Relaxed point defects in Ti4SnO10 (P-1)

Each is one defect in a periodic cell, named by the atoms that it adds and removes. Nearby atoms may have rearranged, and its site needn't be the most stable one. Unless it was free, the lattice is the bulk crystal's, which may come from another functional.

One O vacancy (O79Sn8Ti32), loosely relaxed in r2SCAN:
119
Lattice="-9.2791 -5.5244 0.0196 -9.2851 5.5248 -0.0122 0.0072 2.623 -12.6151" pbc="T T T"
Ti -13.86 2.641 -12.593
Ti -6.982 5.378 -12.604
Ti -9.346 8.05 -12.609
Ti -11.563 5.384 -12.529
O -13.002 1.065 -11.908
O -8.354 1.059 -11.92
O -3.701 1.075 -11.909
O -8.334 6.606 -11.902
O -7.866 -1.678 -11.798
O -12.536 3.824 -11.834
O -7.876 3.823 -11.836
O -3.232 3.827 -11.835
O -10.761 -0.189 -10.852
O -6.079 -0.151 -10.882
O -14.884 2.61 -10.892
O -10.199 2.622 -10.897
O -5.562 2.628 -10.903
O -0.904 2.629 -10.885
O -10.766 5.329 -10.857
O -6.123 5.336 -10.851
Ti -11.608 -1.789 -10.133
Ti -6.831 -1.617 -10.089
Sn -13.914 0.993 -10.064
Sn -9.275 0.968 -10.083
Sn -4.601 1.018 -10.064
Ti -11.524 3.826 -10.076
Ti -7.017 3.751 -10.13
Sn -8.735 6.959 -9.802
O -12.992 -0.655 -9.258
O -8.343 -0.684 -9.272
O -12.447 2.177 -9.293
O -7.821 2.177 -9.307
O -3.161 2.198 -9.282
O -13.024 4.856 -9.286
O -8.333 4.896 -9.271
O -15.403 3.576 -8.385
O -10.641 -1.861 -8.327
O -14.876 0.898 -8.254
O -10.197 0.897 -8.25
O -5.587 0.88 -8.268
O -6.02 3.644 -8.344
O -10.67 3.675 -8.336
O -10.168 6.46 -8.26
Ti -13.917 -0.749 -7.562
Ti -11.602 2.043 -7.592
Ti -6.911 2.106 -7.566
Ti -2.198 2.116 -7.582
Ti -9.285 4.825 -7.616
Ti -9.266 -0.703 -7.518
Ti -4.533 -0.631 -7.494
Ti -16.072 2.105 -7.353
O -8.355 -2.228 -6.784
O -12.513 0.548 -6.804
O -7.87 0.547 -6.807
O -3.217 0.538 -6.821
O -13.028 3.309 -6.8
O -8.376 3.32 -6.795
O -3.725 3.32 -6.787
O -7.855 6.092 -6.815
O -10.701 -3.455 -5.785
O -14.849 -0.715 -5.827
O -10.186 -0.713 -5.829
O -5.56 -0.709 -5.845
O -10.709 2.062 -5.818
O -6.063 2.062 -5.826
O -10.205 4.832 -5.843
O -15.304 2.05 -5.738
Ti -11.671 0.539 -5.053
Ti -7.048 0.552 -5.073
Ti -9.368 3.309 -5.129
Ti -4.677 3.324 -5.088
Ti -13.907 3.369 -5.052
Ti -9.259 -2.2 -5.044
Ti -16.376 0.398 -5.028
Ti -2.329 0.573 -5.025
O -8.377 -3.835 -4.351
O -12.996 1.71 -4.36
O -8.373 1.701 -4.37
O -3.728 1.702 -4.377
O -12.537 -1.051 -4.269
O -7.891 -1.056 -4.283
O -3.257 -1.051 -4.275
O -7.919 4.448 -4.281
O -10.232 3.277 -3.36
O -5.575 3.273 -3.36
O -10.209 -2.251 -3.335
O -5.569 -2.24 -3.337
O -15.408 0.427 -3.316
O -10.755 0.438 -3.319
O -6.115 0.441 -3.324
O -1.488 0.438 -3.32
Sn -9.306 -3.909 -2.519
Ti -11.606 -1.131 -2.547
Ti -6.943 -1.093 -2.524
Sn -13.95 1.632 -2.542
Sn -4.65 1.641 -2.544
Sn -9.299 1.653 -2.542
Ti -11.654 4.34 -2.524
Ti -6.934 4.409 -2.456
O -12.451 -2.705 -1.758
O -7.827 -2.706 -1.774
O -12.47 2.815 -1.768
O -7.824 2.82 -1.752
O -17.635 0.005 -1.698
O -13.005 -0.001 -1.715
O -8.362 0.005 -1.727
O -3.722 0.002 -1.722
O -15.318 -1.219 -0.782
O -10.685 -1.201 -0.785
O -6.05 -1.201 -0.803
O -10.684 4.316 -0.802
O -10.213 -3.963 -0.685
O -14.877 1.549 -0.712
O -10.215 1.561 -0.704
O -5.572 1.559 -0.707
Ti -7.056 -2.853 -0.053
Ti -11.608 -2.803 -0.006
Ti -9.335 -0.043 -0.027
Ti -4.724 -0.05 -0.032

One O vacancy (O79Sn8Ti32, charge +1, atomic moments summing to 0.7 μB), loosely relaxed in r2SCAN:
119
Lattice="-9.2791 -5.5244 0.0196 -9.2851 5.5248 -0.0122 0.0072 2.623 -12.6151" pbc="T T T"
Ti -11.616 -0.189 -12.601
Ti -13.873 2.629 -12.603
Ti -6.964 5.37 -12.604
O -12.983 1.063 -11.896
O -8.347 1.074 -11.914
O -3.697 1.069 -11.899
O -8.344 6.595 -11.923
O -7.884 -1.69 -11.797
O -12.524 3.825 -11.83
O -7.877 3.836 -11.818
O -3.215 3.827 -11.84
O -10.727 -0.204 -10.857
O -14.85 2.625 -10.894
O -10.211 2.63 -10.906
O -5.548 2.631 -10.889
O -0.915 2.608 -10.897
O -10.747 5.329 -10.856
O -6.107 5.338 -10.855
O -6.1 -0.191 -10.842
Ti -11.541 -1.805 -10.092
Ti -6.953 -1.79 -10.117
Sn -13.923 1 -10.053
Sn -9.272 1.009 -10.082
Sn -4.62 0.993 -10.066
Ti -6.949 3.732 -10.104
Ti -11.606 3.751 -10.097
Sn -9.252 6.501 -10.091
O -12.978 -0.647 -9.269
O -8.336 -0.634 -9.276
O -17.096 2.196 -9.27
O -12.452 2.186 -9.291
O -7.802 2.191 -9.297
O -3.148 2.182 -9.286
O -12.995 4.867 -9.273
O -8.327 4.878 -9.253
O -10.638 -1.851 -8.337
O -6.033 -1.855 -8.3
O -10.661 3.67 -8.341
O -5.999 3.666 -8.335
O -10.181 6.434 -8.261
O -14.854 0.909 -8.208
O -10.193 0.914 -8.25
O -5.549 0.91 -8.244
Ti -13.839 -0.737 -7.602
Ti -9.206 -0.711 -7.602
Ti -4.631 -0.732 -7.553
Ti -11.528 2.081 -7.552
Ti -2.224 2.061 -7.565
Ti -9.254 4.795 -7.563
Ti -16.204 2.105 -7.519
Ti -6.873 2.09 -7.548
O -12.514 0.557 -6.799
O -7.854 0.556 -6.808
O -3.204 0.565 -6.809
O -13.031 3.313 -6.776
O -8.355 3.325 -6.776
O -3.686 3.316 -6.791
O -8.397 -2.183 -6.729
O -7.904 6.097 -6.738
O -10.231 -0.627 -5.862
O -10.217 4.809 -5.851
O -10.641 -3.466 -5.757
O -14.803 -0.733 -5.831
O -5.561 -0.689 -5.825
O -10.724 2.086 -5.801
O -6.045 2.059 -5.81
O -15.41 2.073 -5.738
Ti -16.109 0.326 -5.154
Ti -9.464 -2.036 -5.089
Ti -7.013 0.543 -5.073
Ti -2.351 0.45 -5.084
Ti -4.528 3.244 -5.069
Ti -13.98 3.34 -5.082
Ti -9.281 3.336 -5.062
Ti -11.714 0.589 -5.041
O -13.051 1.709 -4.351
O -8.372 1.714 -4.374
O -3.715 1.691 -4.355
O -12.524 -1.059 -4.286
O -7.908 -1.09 -4.265
O -12.549 4.461 -4.29
O -7.924 4.52 -4.298
O -10.214 -2.228 -3.351
O -5.56 3.302 -3.369
O -5.563 -2.209 -3.321
O -1.482 0.422 -3.341
O -15.457 0.496 -3.316
O -10.762 0.453 -3.315
O -6.128 0.46 -3.322
O -10.214 3.285 -3.345
Sn -9.245 -3.899 -2.597
Ti -11.595 -1.103 -2.479
Ti -6.984 -1.119 -2.548
Sn -9.291 1.649 -2.54
Sn -13.973 1.663 -2.518
Sn -4.671 1.651 -2.526
Ti -11.608 4.398 -2.535
Ti -6.916 4.394 -2.488
O -7.788 -2.689 -1.755
O -12.465 2.82 -1.758
O -7.801 2.819 -1.771
O -12.457 -2.697 -1.749
O -17.624 -0.024 -1.678
O -13.016 0.013 -1.73
O -8.355 0.016 -1.712
O -3.718 0.013 -1.72
O -15.306 -1.211 -0.784
O -10.68 -1.189 -0.79
O -6.028 -1.201 -0.765
O -10.69 4.321 -0.792
O -10.189 -3.955 -0.745
O -14.867 1.553 -0.683
O -10.21 1.57 -0.702
O -5.574 1.559 -0.691
Ti -6.952 -2.743 0.008
Ti -18.549 0.013 -0.028
Ti -9.302 -0.01 -0.015
Ti -4.661 -0.036 -0.023
Ti -11.586 2.785 -0.011

One O vacancy (O79Sn8Ti32, charge +2), loosely relaxed in HSE06:
119
Lattice="-9.2791 -5.5244 0.0196 -9.2851 5.5248 -0.0122 0.0072 2.623 -12.6151" pbc="T T T"
Ti -6.964 -0.129 -12.593
Ti -11.615 5.394 -12.613
Ti -9.279 8.116 -12.61
Ti -13.991 2.654 -12.538
O -12.968 1.075 -11.947
O -8.336 1.077 -11.95
O -3.702 1.063 -11.913
O -8.325 6.586 -11.907
O -7.869 -1.692 -11.779
O -12.527 3.839 -11.822
O -7.87 3.83 -11.836
O -3.216 3.82 -11.822
O -10.729 -0.201 -10.858
O -14.841 2.589 -10.87
O -10.194 2.625 -10.921
O -5.546 2.606 -10.913
O -0.89 2.594 -10.891
O -10.746 5.318 -10.867
O -6.082 5.304 -10.876
O -6.109 -0.206 -10.83
Ti -11.577 -1.816 -10.114
Ti -7.014 -1.747 -10.052
Sn -13.822 0.923 -10.131
Sn -9.237 0.994 -10.135
Sn -4.607 0.991 -10.075
Ti -11.622 3.746 -10.109
Ti -6.955 3.73 -10.109
Sn -9.241 6.484 -10.082
O -12.936 -0.688 -9.261
O -12.447 2.19 -9.301
O -7.794 2.177 -9.313
O -3.126 2.183 -9.296
O -13.001 4.864 -9.268
O -8.322 4.859 -9.269
O -8.364 -0.64 -9.239
O -17.096 2.198 -9.22
O -10.591 -1.863 -8.297
O -6.049 -1.862 -8.27
O -14.734 0.844 -8.304
O -10.231 0.988 -8.309
O -5.995 3.636 -8.349
O -10.68 3.68 -8.336
O -10.172 6.418 -8.267
O -5.539 0.906 -8.249
Ti -15.962 1.915 -7.651
Ti -4.654 -0.684 -7.552
Ti -9.444 -0.438 -7.605
Ti -2.163 2.07 -7.556
Ti -9.277 4.754 -7.566
Ti -13.803 -0.83 -7.538
Ti -6.866 2.103 -7.542
Ti -11.658 2.193 -7.486
O -12.461 0.537 -6.805
O -7.867 0.496 -6.818
O -17.121 0.603 -6.812
O -3.178 0.554 -6.797
O -13.033 3.323 -6.783
O -8.367 3.314 -6.793
O -3.704 3.285 -6.766
O -10.061 -0.799 -5.884
O -14.796 -0.702 -5.853
O -10.167 4.821 -5.85
O -10.64 -3.443 -5.796
O -5.53 -0.677 -5.826
O -15.386 2.121 -5.843
O -10.716 2.064 -5.826
O -6.091 2.059 -5.824
Ti -7.087 0.54 -5.059
Ti -2.429 0.539 -5.062
Ti -16.352 0.568 -5.066
Ti -9.294 3.384 -5.07
Ti -11.729 0.595 -5.026
Ti -13.998 3.406 -5.041
Ti -4.675 3.384 -5.049
Ti -9.443 -2.177 -4.813
O -13.027 1.712 -4.363
O -8.376 1.706 -4.377
O -3.719 1.708 -4.371
O -8.382 -3.789 -4.347
O -7.904 -1.089 -4.312
O -12.528 -1.047 -4.268
O -3.248 -1.041 -4.277
O -7.891 4.498 -4.298
O -10.206 3.275 -3.361
O -5.563 3.269 -3.354
O -5.57 -2.243 -3.344
O -15.403 0.447 -3.32
O -10.753 0.42 -3.33
O -6.135 0.424 -3.323
O -1.46 0.43 -3.309
O -10.237 -2.268 -3.238
Sn -9.294 1.641 -2.554
Sn -4.647 1.619 -2.554
Sn -9.26 -3.945 -2.487
Ti -6.968 -1.098 -2.481
Sn -13.957 1.659 -2.524
Ti -11.584 4.408 -2.522
Ti -6.931 4.407 -2.516
Ti -11.7 -1.045 -2.438
O -12.45 2.823 -1.763
O -7.797 2.815 -1.769
O -12.456 -2.698 -1.745
O -7.8 -2.721 -1.75
O -17.616 -0.025 -1.677
O -13.021 0.03 -1.707
O -8.368 0.001 -1.731
O -3.711 -0.001 -1.715
O -15.317 -1.207 -0.783
O -10.695 -1.197 -0.78
O -6.041 -1.215 -0.798
O -10.677 4.313 -0.795
O -10.191 -3.986 -0.672
O -5.558 1.547 -0.715
O -14.857 1.556 -0.691
O -10.21 1.558 -0.721
Ti -11.576 -2.757 -0.007
Ti -9.307 0.046 -0.006
Ti -4.632 0.01 -0.001
Ti -6.955 2.746 -0.016

One O vacancy (O79Sn8Ti32, charge +1, atomic moments summing to 0.9 μB), loosely relaxed in HSE06:
119
Lattice="-9.2791 -5.5244 0.0196 -9.2851 5.5248 -0.0122 0.0072 2.623 -12.6151" pbc="T T T"
Ti -7.019 -0.214 -12.56
Ti -9.252 2.697 -12.595
Ti -11.615 5.396 -12.615
Ti -9.283 8.12 -12.618
Ti -14.017 2.635 -12.545
O -12.957 1.075 -11.934
O -8.334 1.071 -11.945
O -3.705 1.056 -11.914
O -8.328 6.583 -11.909
O -7.879 -1.69 -11.805
O -12.521 3.838 -11.814
O -7.874 3.815 -11.827
O -3.224 3.805 -11.819
O -10.727 -0.206 -10.863
O -14.834 2.591 -10.86
O -10.196 2.621 -10.913
O -5.551 2.6 -10.915
O -0.891 2.591 -10.896
O -10.742 5.319 -10.873
O -6.081 5.301 -10.867
O -6.116 -0.207 -10.82
Ti -11.611 -1.828 -10.175
Sn -13.821 0.922 -10.127
Sn -9.239 0.992 -10.137
Sn -4.609 0.987 -10.078
Ti -11.627 3.748 -10.13
Ti -6.96 3.75 -10.125
Sn -9.242 6.485 -10.085
Ti -6.954 -1.733 -9.943
O -12.927 -0.686 -9.257
O -12.449 2.193 -9.295
O -7.796 2.173 -9.303
O -3.131 2.192 -9.301
O -8.337 4.846 -9.281
O -12.995 4.872 -9.266
O -8.37 -0.637 -9.232
O -17.097 2.199 -9.239
O -10.577 -1.872 -8.274
O -6.051 -1.85 -8.295
O -14.738 0.836 -8.298
O -10.236 0.989 -8.306
O -6.001 3.638 -8.347
O -10.686 3.684 -8.326
O -10.202 6.412 -8.287
O -5.535 0.914 -8.245
Ti -9.439 -0.418 -7.581
Ti -15.984 1.907 -7.648
Ti -2.132 2.125 -7.564
Ti -6.849 2.158 -7.578
Ti -13.727 -0.775 -7.509
Ti -4.566 -0.6 -7.503
Ti -11.608 2.285 -7.516
Ti -9.197 4.85 -7.512
O -17.179 0.639 -6.904
O -12.467 0.511 -6.798
O -7.875 0.484 -6.811
O -3.185 0.539 -6.791
O -13.021 3.334 -6.782
O -8.358 3.329 -6.788
O -3.697 3.276 -6.767
O -10.075 -0.8 -5.877
O -14.799 -0.708 -5.851
O -15.38 2.212 -5.892
O -10.641 -3.442 -5.803
O -5.521 -0.651 -5.827
O -10.711 2.058 -5.828
O -6.083 2.075 -5.823
O -10.159 4.824 -5.84
Ti -16.285 0.548 -5.058
Ti -7.11 0.491 -5.065
Ti -9.324 3.331 -5.084
Ti -4.744 3.309 -5.084
Ti -14.052 3.364 -5.076
Ti -2.418 0.516 -5.039
Ti -11.744 0.572 -5.029
Ti -9.434 -2.203 -4.805
O -13.043 1.707 -4.374
O -8.388 1.68 -4.38
O -3.71 1.705 -4.372
O -8.39 -3.78 -4.349
O -7.904 -1.084 -4.339
O -12.53 -1.046 -4.267
O -3.237 -1.035 -4.277
O -7.917 4.401 -4.241
O -5.573 -2.253 -3.351
O -10.225 3.254 -3.361
O -5.555 3.252 -3.356
O -10.759 0.421 -3.334
O -6.133 0.417 -3.318
O -1.453 0.428 -3.311
O -10.237 -2.268 -3.233
O -15.378 0.418 -3.242
Sn -4.643 1.611 -2.55
Ti -6.989 4.409 -2.623
Sn -9.244 -3.949 -2.491
Ti -11.731 -1.051 -2.484
Sn -9.295 1.63 -2.548
Sn -13.952 1.657 -2.515
Ti -11.593 4.401 -2.535
Ti -6.929 -1.097 -2.43
O -12.46 -2.696 -1.75
O -12.453 2.82 -1.765
O -7.797 2.793 -1.755
O -7.791 -2.729 -1.742
O -17.625 -0.041 -1.679
O -13.008 0.03 -1.691
O -8.372 -0.011 -1.729
O -3.704 -0.003 -1.716
O -10.691 -1.207 -0.781
O -6.031 -1.2 -0.808
O -10.68 4.304 -0.796
O -10.196 -3.991 -0.684
O -15.304 -1.221 -0.743
O -10.213 1.549 -0.717
O -5.552 1.547 -0.709
O -14.844 1.561 -0.674
Ti -6.929 2.812 -0.052
Ti -11.535 -2.692 -0.03
Ti -4.651 0.006 -0.004
